Relaxed surfaces of Cd2BeTe3 (Cmc21)

Miller indices refer to the conventional cell with roughly a = 13.2 Å, b = 7.6 Å, c = 7.2 Å. A slab's termination, or an adsorbate's site, needn't be the most stable one. Unless it was free, the lattice is the bulk crystal's, which may come from another functional.

A (100) slab (4 Be, 8 Cd and 12 Te atoms), relaxed in r2SCAN:
24
Lattice="7.2075 0 0 0 7.6478 0 0 0 25.2354" pbc="T T F"
Te 6.45 1.557 7.128
Te 2.846 6.091 7.128
Cd 3.831 0.946 7.757
Cd 0.227 6.702 7.757
Be 7.101 2.608 9.223
Be 3.498 5.04 9.223
Te 2.41 2.808 9.316
Te 6.014 4.84 9.316
Te 6.352 1.401 11.255
Te 2.748 6.247 11.255
Cd 3.515 1.338 11.492
Cd 7.119 6.31 11.492
Cd 7.119 2.486 13.744
Cd 3.515 5.161 13.744
Te 2.748 2.423 13.981
Te 6.352 5.225 13.981
Te 6.014 1.016 15.919
Te 2.41 6.632 15.919
Be 3.498 1.216 16.013
Be 7.101 6.432 16.013
Cd 0.227 2.878 17.479
Cd 3.831 4.77 17.479
Te 2.846 2.267 18.107
Te 6.45 5.381 18.107

A (110) slab (4 Be, 8 Cd and 12 Te atoms), relaxed in r2SCAN:
24
Lattice="7.2075 0 0 0 7.6382 0 0 0 25.8583" pbc="T T F"
Te 2.392 5.262 7.105
Te 6.466 2.68 7.191
Cd 3.842 3.067 7.936
Be 0.241 4.706 7.907
Te 6.35 6.229 9.387
Cd 3.491 6.266 9.483
Cd 7.139 1.348 9.577
Te 2.765 1.354 9.885
Te 2.754 4.815 11.832
Cd 7.127 4.994 11.838
Be 3.513 2.474 11.94
Te 6.017 2.387 11.997
Be 7.117 1.316 13.919
Te 2.413 1.403 13.861
Cd 3.523 6.434 14.02
Te 6.358 6.613 14.026
Te 6.368 2.436 15.973
Cd 3.535 2.442 16.281
Cd 7.094 5.163 16.375
Te 2.746 5.199 16.471
Cd 0.238 0.723 17.922
Be 3.844 6.723 17.951
Te 2.863 1.11 18.667
Te 5.996 6.166 18.753

A (010) slab (6 Be, 12 Cd and 18 Te atoms), relaxed in r2SCAN:
36
Lattice="7.2075 0 0 0 13.2242 0 0 0 23.8156" pbc="T T F"
Te 2.432 0 7.076
Te 2.926 4.657 7.337
Te 2.926 8.567 7.337
Be 0.323 0 8.035
Cd 0.335 4.434 8.115
Cd 0.335 8.79 8.115
Te 6.314 1.972 8.606
Cd 3.402 2.168 8.578
Cd 3.402 11.056 8.578
Te 6.314 11.252 8.606
Be 3.438 6.612 8.715
Te 6.01 6.612 8.996
Te 2.385 6.612 10.973
Be 7.091 6.612 11.225
Te 2.741 1.989 11.364
Cd 7.112 2.127 11.36
Cd 7.112 11.097 11.36
Te 2.741 11.235 11.364
Cd 3.508 4.485 12.456
Te 6.345 4.623 12.451
Te 6.345 8.601 12.451
Cd 3.508 8.739 12.456
Be 3.488 0 12.59
Te 5.989 0 12.843
Te 2.406 0 14.819
Be 7.042 0 15.101
Cd 7.005 4.444 15.238
Te 2.71 4.64 15.21
Te 2.71 8.584 15.21
Cd 7.005 8.78 15.238
Cd 3.939 2.178 15.7
Cd 3.939 11.046 15.7
Be 3.926 6.612 15.78
Te 6.53 1.955 16.479
Te 6.53 11.269 16.479
Te 6.036 6.612 16.739

A (310) slab (6 Be, 12 Cd and 18 Te atoms), relaxed in r2SCAN:
36
Lattice="7.2075 0 0 0 13.2409 0 0 0 23.8084" pbc="T T F"
Te 6.535 8.859 6.941
Te 6.522 0.247 7.325
Te 6.033 4.17 7.463
Cd 4.043 8.761 7.993
Cd 3.935 0.134 8.141
Be 3.817 4.317 8.183
Cd 7.015 6.578 8.527
Be 7.015 2.253 8.628
Te 2.4 2.431 8.609
Te 2.712 6.383 8.621
Cd 7.039 11.049 8.657
Te 2.721 11.008 9.019
Te 6.329 2.183 10.993
Cd 3.497 2.182 11.264
Te 6.353 6.849 11.318
Te 6.002 10.794 11.336
Cd 3.519 6.693 11.365
Be 3.497 10.942 11.359
Be 7.101 8.892 12.45
Cd 7.123 13.14 12.443
Cd 7.1 4.411 12.544
Te 2.398 9.04 12.472
Te 2.749 12.984 12.491
Te 2.725 4.409 12.816
Te 6.324 8.826 14.789
Te 6.316 0.21 15.188
Te 6.004 4.162 15.2
Be 3.411 4.34 15.18
Cd 3.435 8.785 15.151
Cd 3.411 0.014 15.281
Be 0.214 2.275 15.625
Cd 0.332 6.459 15.668
Cd 0.44 11.072 15.815
Te 2.429 2.423 16.345
Te 2.918 6.346 16.483
Te 2.932 10.975 16.867
